Relaxed structures from a DFT study of interstitial H near the interface of amorphous Al2O3 on amorphous In3GaZn2O8

They can include metastable forms and reference structures, such as a clean host or a free molecule. Learned potentials proposed many of the starting structures, and made any amorphous part.

A periodic cell (Al52Ga10HIn30O158Zn20, charge -1), relaxed in r2SCAN:
271
Lattice="11 0 0 0 11 0 0 0 26.1985" pbc="T T T"
O 7.561 9.467 0.198
O 0.328 10.073 0.177
In 8.197 3.514 0.434
In 2.538 3.746 0.611
O 5.548 7.179 0.649
Zn 7.005 0.231 0.807
Zn 3.565 0.349 0.753
O 9.231 5.161 1.017
Ga 5.713 5.279 1.044
O 5.954 3.147 1.144
In 3.453 7.505 1.077
O 1.293 7.746 1.135
In 9.393 9.087 1.085
O 3.827 5.247 1.363
In 0.094 6.025 1.419
Zn 0.019 2.436 1.626
O 9.151 2.234 1.736
O 3.253 9.703 1.731
O 3.276 2.062 1.911
Zn 1.315 9.706 1.958
O 1.041 3.989 2.247
O 5.899 0.021 2.394
O 9.439 7.478 2.415
O 0.845 0.791 2.546
O 8.837 10.51 2.557
Zn 8.489 5.715 2.743
In 5.307 1.985 2.76
O 6.551 5.578 2.753
O 3.844 7.307 3.143
Zn 3.898 5.286 3.344
Ga 10.31 0.087 3.493
Ga 2.305 1.544 3.469
Zn 8.833 2.696 3.575
H 5.85 4.283 3.586
O 0.561 6.501 3.618
O 0.226 9.434 3.636
In 4.276 9.475 3.575
O 5.052 3.781 3.92
O 7.105 1.948 3.957
O 9.442 4.473 4.053
Ga 10.182 7.723 4.138
O 3.686 0.502 4.199
In 7.259 10.673 4.186
In 0.635 4.418 4.306
O 6.129 8.905 4.251
Zn 2.265 7.171 4.359
O 10.019 1.472 4.616
In 6.428 6.876 4.64
O 2.652 5.287 4.823
O 1.762 2.591 4.882
O 8.549 7.103 5.034
O 2.935 8.788 5.23
Zn 1.139 9.508 5.404
O 8.808 10.133 5.616
In 6.339 2.815 5.725
O 6.856 4.962 5.719
O 10.852 8.079 5.912
O 6.299 0.519 6.013
Zn 4.267 0.58 6.071
In 8.989 4.94 6.112
O 0.233 4.832 6.341
O 5.093 6.89 6.286
In 2.919 4.107 6.449
In 9.213 0.994 6.523
Zn 1.183 1.603 6.521
O 4.408 2.542 6.471
O 8.173 2.925 6.774
In 8.878 8.381 6.897
O 1.092 10.673 6.891
Zn 0.396 6.575 7.111
In 3.894 8.29 7.154
Zn 5.842 5.467 7.351
O 10.622 2.046 7.512
O 4.261 10.353 7.625
O 9.385 6.38 7.676
O 2.107 2.78 7.825
O 1.8 7.766 7.9
O 7.141 8.713 8.025
In 6.426 10.736 8.008
O 4.127 4.742 8.155
Ga 0.92 9.464 8.249
O 8.36 0.537 8.415
In 4.018 2.524 8.685
O 5.943 1.717 8.847
O 10.165 9.106 8.813
In 7.798 2.755 8.881
O 6.815 4.798 8.939
In 0.353 3.002 9.16
Zn 8.617 5.591 9.282
O 4.368 8.068 9.292
O 9.433 3.849 9.77
Zn 2.305 7.476 9.844
O 1.79 9.66 9.875
In 3.924 10.129 9.895
O 3.226 1.105 10.04
In 6.563 8.189 9.991
In 4.851 5.175 10.12
In 9.216 0.032 10.234
O 6.056 10.266 10.225
O 10.794 1.337 10.433
O 1.808 3.714 10.445
Ga 10.177 8.018 10.373
O 8.516 7.176 10.454
Zn 1.442 0.423 10.692
O 4.648 3.207 10.724
O 0.561 6.883 10.67
Zn 5.945 1.585 10.907
O 7.926 1.668 10.906
O 3.219 6.28 11.1
O 6.037 6.471 11.224
Ga 3.004 2.69 11.557
O 9.877 9.477 11.564
In 9.243 2.932 11.883
In 1.436 5.272 11.892
O 3.722 9.524 12.03
Zn 7.886 6.343 12.174
O 2.08 1.25 12.348
In 4.49 7.474 12.319
O 10.812 4.029 12.52
O 5.273 1.228 12.698
O 7.983 4.504 12.695
O 6.26 8.595 12.664
Zn 5.502 10.351 12.775
O 2.899 4.015 12.859
O 9.999 1.385 13.332
Ga 9.918 8.913 13.329
Ga 0.822 1.415 13.629
O 8.693 7.515 13.553
In 2.434 9.452 13.648
O 0.617 8.334 13.772
O 3.391 7.524 14.023
O 0.96 5.608 14.135
Ga 5.868 2.005 14.221
Al 10.964 4.194 14.248
O 5.645 3.857 14.281
Al 7.46 4.166 14.332
Zn 3.809 4.445 14.385
O 7.676 2.381 14.522
In 7.127 8.523 14.576
O 1.274 10.912 14.595
O 6.334 10.463 14.681
O 0.93 2.832 14.786
O 9.381 9.887 14.841
Al 0.752 7.068 15.002
In 9.145 1.05 15.239
O 9.498 4.421 15.251
O 7.275 5.641 15.408
O 3.068 9.387 15.732
O 4.026 5.757 15.899
O 10.208 7.233 15.907
Al 3.633 7.635 15.856
O 5.613 7.665 15.931
O 5.228 1.554 15.958
Al 8.945 5.98 16.024
Al 6.135 0.054 16.306
O 2.995 3.515 16.304
O 1.923 6.911 16.279
Al 9.751 8.939 16.333
Al 1.809 10.507 16.273
Al 5.738 5.838 16.403
Al 1.23 2.622 16.553
O 8.068 8.413 16.638
O 10.389 2.03 16.74
Al 2.362 5.191 16.689
O 7.822 0.365 16.809
O 2.071 1.118 16.885
O 0.271 9.713 16.947
Al 4.518 2.855 16.972
O 0.645 4.325 17.035
Al 9.756 3.618 17.293
O 5.695 4.176 17.25
O 5.483 9.835 17.398
Al 6.511 8.261 17.49
O 8.864 5.201 17.624
O 8.014 2.897 17.778
O 3.857 7.745 17.872
O 6.573 6.409 17.977
Al 7.231 4.453 18.125
O 2.572 10.246 18.239
Al 7.892 1.249 18.335
Al 4.069 9.401 18.343
O 2.532 5.302 18.448
O 4.177 2.029 18.472
Al 2.518 1.125 18.72
Al 0.812 9.629 18.68
O 1.413 2.583 18.768
Al 2.675 6.968 18.931
O 10.178 3.514 19.133
Al 1.067 4.386 19.053
O 6.442 0.633 19.161
O 1.297 8.011 19.166
O 6.792 8.561 19.247
O 10.118 9.114 19.273
O 9.29 0.908 19.368
O 0.016 5.78 19.434
O 0.758 0.23 19.539
Al 10.849 1.875 19.49
Al 7.172 6.83 19.694
O 7.449 4.747 19.878
Al 9.399 5.055 19.892
Al 10.622 7.457 19.902
Al 5.041 1.568 19.979
O 8.883 6.828 20.024
O 4.496 9.385 20.136
Al 6.341 10.022 20.279
Al 9.436 10.378 20.259
O 3.299 0.907 20.421
O 3.388 6.806 20.538
O 1.793 4.33 20.885
O 5.888 6.418 20.87
O 5.871 2.853 20.977
O 7.928 10.237 21.067
O 0.399 1.93 21.242
Al 6.096 4.659 21.311
Al 4.782 7.793 21.283
Al 0.918 0.219 21.446
O 5.523 0.385 21.378
O 2.03 9.837 21.531
Al 3.749 10.499 21.482
O 9.789 4.66 21.593
Al 2.896 5.516 21.623
O 0.096 7.455 21.617
O 10.374 10.432 21.728
O 6.122 8.805 21.967
Al 1.321 3.117 22.073
O 4.319 4.603 22.195
Al 6.472 1.686 22.31
Al 1.649 8.172 22.377
Al 0.055 5.771 22.495
O 3.579 8.286 22.574
O 8.133 2.305 22.676
Al 7.503 9.595 22.654
O 7.131 4.868 22.826
O 1.834 6.317 22.785
O 2.721 2.442 22.989
Al 8.778 4.123 22.951
O 0.571 4.055 23.317
O 3.932 10.924 23.294
O 0.98 0.444 23.412
Al 10.399 10.017 23.422
O 6.962 0.094 23.55
Al 4.106 3.421 23.5
O 8.928 8.915 23.462
O 5.547 2.403 23.682
O 9.754 5.895 23.74
O 0.694 8.824 23.843
Al 2.609 0.89 23.866
O 4.936 6.426 24.106
Al 6.491 5.758 24.238
Al 4.087 7.906 24.201
Al 8.534 1.56 24.26
Al 9.185 7.388 24.405
Al 5.362 10.795 24.351
O 9.793 0.344 24.55
O 9.282 3.376 24.589
O 7.491 7.114 24.829
O 5.329 9.089 24.817
Al 0.01 3.865 24.959
O 3.968 3.392 25.281
O 2.757 8.064 25.325
Al 0.487 0.621 25.354
O 2.303 0.668 25.545
O 7.431 1.777 25.646
Al 5.638 2.567 25.59
O 6.543 4.61 25.586
Al 0.96 8.418 25.608
O 5.14 0.76 25.822
O 10.212 7.766 25.779
Al 6.503 8.214 25.827
O 0.383 2.342 25.854
O 0.979 4.965 25.941

A periodic cell (Al52Ga10HIn30O158Zn20, charge +1), relaxed in r2SCAN:
271
Lattice="11 0 0 0 11 0 0 0 26.1985" pbc="T T T"
Ga 5.246 5.157 0.162
O 7.534 9.415 0.21
O 0.338 10.089 0.172
In 8.15 3.589 0.441
In 2.421 3.758 0.671
Zn 6.984 0.183 0.824
Zn 3.603 0.367 0.79
O 6.069 6.867 0.756
O 5.945 3.292 0.995
O 8.967 5.357 1.015
In 9.427 9.198 1.041
In 3.234 7.494 1.19
O 1.127 7.749 1.177
O 3.743 5.342 1.252
In 10.902 5.998 1.518
Zn 0.011 2.395 1.643
O 3.21 9.707 1.735
O 9.15 2.405 1.766
O 3.268 2.086 1.889
Zn 7.714 6.515 1.919
Zn 1.28 9.782 1.976
O 0.945 4.011 2.269
O 5.822 0.143 2.383
O 9.288 7.612 2.413
O 8.813 10.62 2.493
O 0.844 0.798 2.554
In 5.408 2.166 2.666
O 3.879 7.359 3.116
O 6.419 5.834 3.229
Zn 4.309 5.291 3.32
Ga 10.281 0.091 3.513
Ga 2.332 1.58 3.47
Zn 8.931 2.803 3.635
O 0.506 6.528 3.631
O 0.172 9.44 3.636
In 4.216 9.494 3.6
H 6.713 5.033 3.693
O 7.21 1.985 3.924
O 4.948 3.597 3.999
Ga 10.118 7.716 4.144
In 7.232 10.79 4.181
O 3.475 0.376 4.296
O 6.103 9.024 4.251
O 9.635 4.409 4.37
In 0.74 4.465 4.37
Zn 2.319 7.08 4.36
O 10.075 1.477 4.623
O 2.836 5.255 4.659
O 1.773 2.608 4.874
In 6.487 7.12 4.968
O 8.558 7.229 5.157
O 2.89 8.728 5.243
Zn 1.134 9.527 5.395
In 6.23 2.895 5.598
O 8.783 10.217 5.609
O 6.821 5.049 5.804
O 10.869 8.097 5.918
O 6.229 0.567 5.976
Zn 4.217 0.654 6.072
In 8.898 4.895 6.204
In 2.871 4.135 6.445
O 5.047 6.949 6.427
In 9.211 1.082 6.51
Zn 1.115 1.66 6.479
O 4.389 2.577 6.543
O 0.858 4.917 6.484
O 8.015 2.914 6.762
In 8.975 8.46 6.923
O 0.938 10.733 6.868
Zn 0.473 6.629 7.114
In 3.824 8.363 7.187
O 10.539 2.395 7.324
Zn 5.764 5.43 7.403
O 4.247 10.4 7.631
O 9.486 6.284 7.662
O 2.114 2.652 7.845
O 1.807 7.879 7.924
O 7.162 8.721 7.93
In 6.438 10.77 7.953
O 4.075 4.755 8.195
Ga 0.914 9.554 8.261
O 8.388 0.552 8.393
In 4.013 2.533 8.694
O 10.168 9.105 8.785
O 5.938 1.701 8.887
In 7.757 2.769 8.872
O 6.813 4.814 8.961
In 0.37 3.028 9.101
Zn 8.641 5.573 9.291
O 4.372 8.109 9.293
O 9.415 3.825 9.76
Zn 2.281 7.561 9.869
In 6.553 8.172 9.882
O 1.816 9.7 9.869
In 3.98 10.158 9.913
O 3.306 1.114 10.094
In 4.803 5.197 10.144
In 9.196 0.075 10.244
O 10.852 1.272 10.223
O 6.134 10.229 10.151
O 1.817 3.74 10.414
O 8.496 7.2 10.387
Ga 10.156 8.04 10.356
O 0.536 6.914 10.643
Zn 1.494 0.463 10.676
O 4.654 3.24 10.733
Zn 5.929 1.619 10.92
O 7.923 1.677 10.905
O 3.197 6.34 11.09
O 6.017 6.523 11.165
O 9.84 9.507 11.524
Ga 3.004 2.728 11.556
In 9.187 2.986 11.883
In 1.429 5.301 11.858
O 3.742 9.56 12.027
Zn 7.853 6.408 12.143
O 2.069 1.296 12.331
In 4.495 7.511 12.31
O 10.818 4.019 12.448
O 7.938 4.559 12.63
O 5.292 1.236 12.699
O 6.259 8.597 12.68
O 2.914 4.072 12.833
Zn 5.516 10.361 12.83
O 9.989 1.381 13.26
Ga 9.92 8.953 13.302
O 8.703 7.553 13.499
Ga 0.802 1.435 13.6
In 2.443 9.482 13.641
O 0.622 8.373 13.724
O 0.929 5.652 14.045
O 3.385 7.544 14.005
Ga 5.885 2.054 14.207
Al 10.954 4.226 14.174
O 5.671 3.899 14.266
Al 7.506 4.217 14.303
Zn 3.833 4.48 14.361
O 7.7 2.416 14.455
In 7.141 8.517 14.578
O 1.283 10.947 14.577
O 0.922 2.872 14.729
O 6.354 10.463 14.682
O 9.393 9.914 14.815
Al 0.756 7.094 14.95
O 9.456 4.476 15.096
In 9.136 1.067 15.196
O 7.28 5.695 15.377
O 3.061 9.399 15.72
Al 3.631 7.645 15.842
O 5.247 1.575 15.934
O 4.034 5.772 15.886
O 10.211 7.258 15.86
O 5.611 7.686 15.927
Al 8.968 5.985 15.974
O 1.916 6.902 16.237
Al 6.144 0.069 16.298
O 2.999 3.523 16.273
Al 9.758 8.96 16.307
Al 1.807 10.529 16.258
Al 5.749 5.858 16.382
Al 1.227 2.636 16.483
O 8.076 8.447 16.619
O 10.391 2.046 16.675
Al 2.369 5.196 16.675
O 7.835 0.383 16.788
O 2.06 1.141 16.874
Al 4.527 2.871 16.948
O 0.274 9.729 16.93
O 0.644 4.313 17.026
O 5.713 4.189 17.223
Al 9.78 3.592 17.336
O 5.491 9.852 17.4
Al 6.525 8.278 17.473
O 8.896 5.184 17.561
O 8.038 2.894 17.771
O 3.852 7.751 17.858
O 6.606 6.421 17.953
Al 7.26 4.461 18.076
O 2.582 10.261 18.223
Al 7.924 1.246 18.322
Al 4.071 9.405 18.329
O 4.19 2.034 18.45
O 2.545 5.3 18.434
Al 2.529 1.137 18.698
Al 0.815 9.624 18.659
O 1.425 2.578 18.806
Al 2.679 6.967 18.918
O 10.189 3.495 19.149
Al 1.099 4.373 19.058
O 1.301 8.008 19.144
O 6.468 0.642 19.151
O 6.819 8.57 19.232
O 10.127 9.102 19.268
O 9.32 0.903 19.365
O 0.04 5.76 19.445
O 0.781 0.208 19.55
Al 10.879 1.865 19.532
Al 7.197 6.839 19.665
O 7.471 4.735 19.833
Al 9.424 5.038 19.906
Al 10.645 7.447 19.898
Al 5.059 1.576 19.951
O 8.904 6.808 20.029
O 4.518 9.377 20.136
Al 6.372 10.036 20.241
Al 9.465 10.371 20.259
O 3.31 0.916 20.413
O 3.375 6.821 20.534
O 5.888 6.412 20.82
O 1.847 4.312 20.904
O 5.86 2.85 20.977
O 7.945 10.24 21.059
Al 6.139 4.645 21.212
O 0.448 1.898 21.274
Al 4.793 7.793 21.257
Al 0.98 0.177 21.427
O 5.537 0.378 21.356
Al 3.8 10.528 21.455
O 9.834 4.613 21.592
Al 2.917 5.528 21.634
O 0.134 7.427 21.615
O 2.113 9.79 21.566
O 10.427 10.414 21.716
O 6.136 8.768 21.987
Al 1.369 3.096 22.09
Al 6.466 1.653 22.319
O 4.37 4.688 22.271
Al 1.681 8.128 22.395
Al 0.082 5.739 22.49
Al 7.525 9.58 22.636
O 8.119 2.282 22.712
O 7.194 4.891 22.671
O 3.642 8.095 22.661
O 1.843 6.279 22.819
Al 8.802 4.088 22.932
O 2.766 2.431 23.038
O 0.61 4.032 23.334
O 3.964 10.844 23.29
O 1.026 0.405 23.425
O 8.978 8.943 23.422
Al 10.452 10.03 23.415
Al 4.129 3.45 23.515
O 6.931 0.027 23.561
O 5.511 2.359 23.666
O 9.774 5.876 23.726
Al 2.663 0.843 23.862
O 0.72 8.794 23.858
Al 6.56 5.742 24.064
Al 8.589 1.58 24.299
Al 9.213 7.403 24.319
Al 4.05 7.788 24.312
Al 5.365 10.674 24.376
O 9.84 0.356 24.557
O 9.308 3.361 24.595
O 4.941 6.28 24.568
O 7.481 7.144 24.607
O 5.274 8.975 24.933
Al 0.016 3.865 24.957
O 6.639 4.438 25.244
Al 0.543 0.631 25.343
O 4.057 3.58 25.325
O 2.708 7.963 25.412
O 2.358 0.662 25.546
Al 5.727 2.493 25.504
Al 0.894 8.382 25.628
O 7.473 1.74 25.679
O 5.157 0.731 25.797
O 10.136 7.805 25.754
Al 6.564 8.105 25.803
O 0.457 2.356 25.87
O 0.854 5 26.004

A periodic cell (Al52Ga10HIn30O158Zn20, charge +1), relaxed in r2SCAN:
271
Lattice="11 0 0 0 11 0 0 0 26.1985" pbc="T T T"
O 0.389 10.139 0.193
In 8.321 3.506 0.293
O 7.541 9.418 0.254
In 2.51 3.716 0.556
O 5.626 7.063 0.663
Zn 6.912 0.171 0.821
Zn 3.569 0.369 0.765
Ga 5.666 5.156 0.924
O 9.262 5.19 1.007
O 5.961 3.168 1.116
In 3.508 7.465 1.099
In 9.408 9.151 1.112
O 1.355 7.787 1.186
O 3.823 5.203 1.371
In 0.131 6.075 1.409
Zn 0.038 2.486 1.573
O 9.173 2.276 1.707
O 3.292 9.704 1.73
O 3.289 2.071 1.912
Zn 1.35 9.758 1.952
O 1.045 4.018 2.263
O 5.853 0.076 2.449
O 9.422 7.524 2.447
O 0.856 0.844 2.542
O 8.845 10.557 2.577
Zn 8.564 5.74 2.73
In 5.33 2.08 2.766
O 6.578 5.515 2.756
O 3.93 7.275 3.159
H 6.293 4.721 3.29
Zn 3.949 5.193 3.366
Ga 10.334 0.143 3.481
Ga 2.318 1.59 3.465
Zn 8.867 2.731 3.531
O 0.568 6.544 3.625
O 0.243 9.486 3.632
In 4.281 9.501 3.569
O 7.165 1.961 3.944
O 5.02 3.725 3.988
O 9.43 4.51 4.059
Ga 10.198 7.779 4.142
O 6.14 8.949 4.243
In 7.267 10.729 4.185
O 3.573 0.449 4.252
In 0.639 4.456 4.3
Zn 2.306 7.169 4.303
O 10.046 1.521 4.613
In 6.447 6.981 4.747
O 2.656 5.31 4.834
O 1.773 2.63 4.886
O 8.558 7.167 5.053
O 2.944 8.773 5.214
Zn 1.174 9.544 5.383
In 6.298 2.92 5.617
O 8.81 10.186 5.616
O 6.865 5.064 5.709
O 10.857 8.138 5.912
O 6.296 0.546 5.989
Zn 4.276 0.601 6.056
In 8.991 4.983 6.115
O 0.194 4.881 6.316
O 5.088 6.938 6.332
In 2.973 4.053 6.378
In 9.17 1.07 6.489
Zn 1.146 1.635 6.501
O 4.443 2.53 6.516
O 8.109 2.983 6.737
In 8.905 8.441 6.903
O 1.119 10.708 6.872
Zn 0.397 6.613 7.085
In 3.863 8.33 7.15
Zn 5.83 5.484 7.357
O 10.587 2.125 7.469
O 4.264 10.374 7.608
O 9.385 6.424 7.674
O 2.102 2.801 7.79
O 1.792 7.805 7.873
O 7.143 8.74 7.986
In 6.424 10.77 7.982
O 4.121 4.757 8.129
Ga 0.922 9.508 8.228
O 8.359 0.566 8.383
In 4.004 2.546 8.689
O 10.167 9.151 8.781
O 5.937 1.731 8.864
In 7.773 2.783 8.852
O 6.809 4.825 8.924
In 0.354 3.022 9.14
Zn 8.621 5.607 9.273
O 4.358 8.097 9.261
O 9.419 3.858 9.72
Zn 2.287 7.535 9.832
O 1.801 9.673 9.848
In 6.552 8.203 9.943
In 3.945 10.149 9.892
O 3.244 1.108 10.019
In 4.817 5.196 10.105
In 9.228 0.073 10.196
O 6.08 10.262 10.173
Ga 10.157 8.053 10.342
O 10.834 1.324 10.351
O 1.834 3.748 10.392
O 8.495 7.218 10.405
O 0.533 6.91 10.604
Zn 1.474 0.439 10.683
O 4.637 3.235 10.712
Zn 5.945 1.611 10.904
O 7.932 1.676 10.869
O 3.204 6.327 11.063
O 6.013 6.513 11.157
O 9.849 9.519 11.514
Ga 2.997 2.739 11.559
In 1.431 5.312 11.842
In 9.201 2.956 11.873
O 3.721 9.553 12.013
Zn 7.87 6.391 12.139
O 2.079 1.295 12.326
In 4.484 7.5 12.303
O 10.836 4.002 12.405
O 7.919 4.533 12.575
O 6.251 8.602 12.645
O 5.286 1.244 12.679
O 2.906 4.08 12.833
Zn 5.5 10.365 12.812
O 9.99 1.393 13.284
Ga 9.911 8.97 13.297
O 8.691 7.569 13.485
Ga 0.808 1.439 13.602
In 2.44 9.478 13.646
O 0.613 8.379 13.717
O 0.909 5.661 14.009
O 3.392 7.54 14.004
Al 10.943 4.227 14.132
Ga 5.871 2.07 14.189
O 5.666 3.913 14.239
Al 7.516 4.225 14.269
O 7.686 2.418 14.444
Zn 3.832 4.502 14.358
In 7.12 8.505 14.569
O 1.284 10.952 14.579
O 0.903 2.883 14.733
O 6.333 10.45 14.667
O 9.394 9.925 14.816
Al 0.74 7.09 14.936
O 9.419 4.511 14.975
In 9.119 1.08 15.207
O 7.263 5.713 15.34
O 3.044 9.394 15.719
O 10.194 7.252 15.844
O 5.227 1.577 15.911
O 4.032 5.771 15.898
Al 8.96 5.963 15.932
Al 3.625 7.644 15.85
O 5.605 7.688 15.933
O 1.904 6.891 16.217
Al 6.123 0.067 16.279
O 2.982 3.526 16.279
Al 9.75 8.956 16.301
Al 1.793 10.526 16.27
Al 5.755 5.856 16.381
Al 1.202 2.644 16.49
O 8.064 8.47 16.617
O 10.364 2.064 16.694
Al 2.359 5.197 16.685
O 7.804 0.4 16.788
O 2.027 1.144 16.884
Al 4.52 2.873 16.94
O 0.263 9.719 16.947
O 0.621 4.31 17.061
O 5.721 4.182 17.216
Al 9.761 3.572 17.429
O 5.48 9.857 17.394
O 8.873 5.152 17.507
Al 6.522 8.285 17.48
O 8.022 2.878 17.847
O 3.841 7.764 17.854
O 6.608 6.414 17.96
Al 7.253 4.458 18.104
O 2.569 10.261 18.226
Al 7.901 1.219 18.349
Al 4.072 9.416 18.345
O 4.186 2.025 18.434
O 2.531 5.311 18.439
Al 2.52 1.135 18.707
Al 0.812 9.62 18.682
O 1.407 2.574 18.828
Al 2.694 6.972 18.933
Al 1.098 4.377 19.082
O 6.458 0.601 19.188
O 10.165 3.497 19.227
O 1.308 8 19.167
O 6.815 8.564 19.24
O 10.136 9.095 19.301
O 9.306 0.887 19.384
O 0.022 5.747 19.499
O 0.764 0.207 19.58
Al 10.867 1.856 19.556
Al 7.202 6.834 19.677
Al 5.045 1.545 19.937
O 7.485 4.749 19.867
Al 10.651 7.445 19.932
Al 9.414 5.048 20.014
O 8.905 6.82 20.061
O 4.52 9.379 20.144
Al 6.372 10.005 20.297
Al 9.466 10.36 20.286
O 3.343 0.886 20.397
O 3.429 6.8 20.523
O 5.881 2.852 20.922
O 1.849 4.313 20.878
O 5.92 6.414 20.857
O 7.958 10.208 21.098
O 0.416 1.913 21.298
Al 6.107 4.661 21.272
Al 4.809 7.785 21.273
O 5.545 0.372 21.411
Al 0.933 0.198 21.475
Al 3.775 10.49 21.493
Al 2.948 5.505 21.608
O 0.145 7.434 21.646
O 2.064 9.836 21.568
O 9.764 4.676 21.728
O 10.396 10.41 21.767
O 6.155 8.774 21.973
Al 1.395 3.097 22.073
Al 6.423 1.718 22.238
O 4.364 4.586 22.183
Al 1.702 8.158 22.4
Al 0.158 5.766 22.55
O 3.631 8.272 22.585
O 8.118 2.134 22.689
Al 7.569 9.488 22.659
O 7.158 4.778 22.783
O 1.933 6.324 22.785
Al 8.713 3.864 22.893
O 2.789 2.392 22.962
O 0.708 4.074 23.303
O 3.956 10.883 23.329
O 0.999 0.425 23.463
Al 4.136 3.409 23.494
O 9.004 8.85 23.484
Al 10.468 9.982 23.458
O 5.573 2.365 23.666
O 7.031 10.946 23.654
Al 2.641 0.875 23.887
O 0.759 8.8 23.884
O 10.165 5.956 24.005
O 5.014 6.384 24.117
Al 8.335 1.185 24.225
Al 6.57 5.706 24.193
Al 4.12 7.839 24.205
Al 5.375 10.703 24.379
O 9.286 3.524 24.546
Al 9.312 7.369 24.483
O 9.798 0.283 24.582
O 7.591 7.041 24.82
Al 10.97 4.139 24.883
O 5.363 9.007 24.851
Al 0.488 0.721 25.349
O 4.012 3.391 25.274
O 2.814 8.027 25.36
O 6.587 4.532 25.519
O 2.319 0.786 25.576
O 7.442 1.735 25.65
Al 5.677 2.544 25.568
Al 1.023 8.451 25.652
O 5.168 0.719 25.828
O 0.374 2.478 25.809
Al 6.559 8.118 25.826
O 10.254 7.842 25.889
O 1.053 5.052 25.967
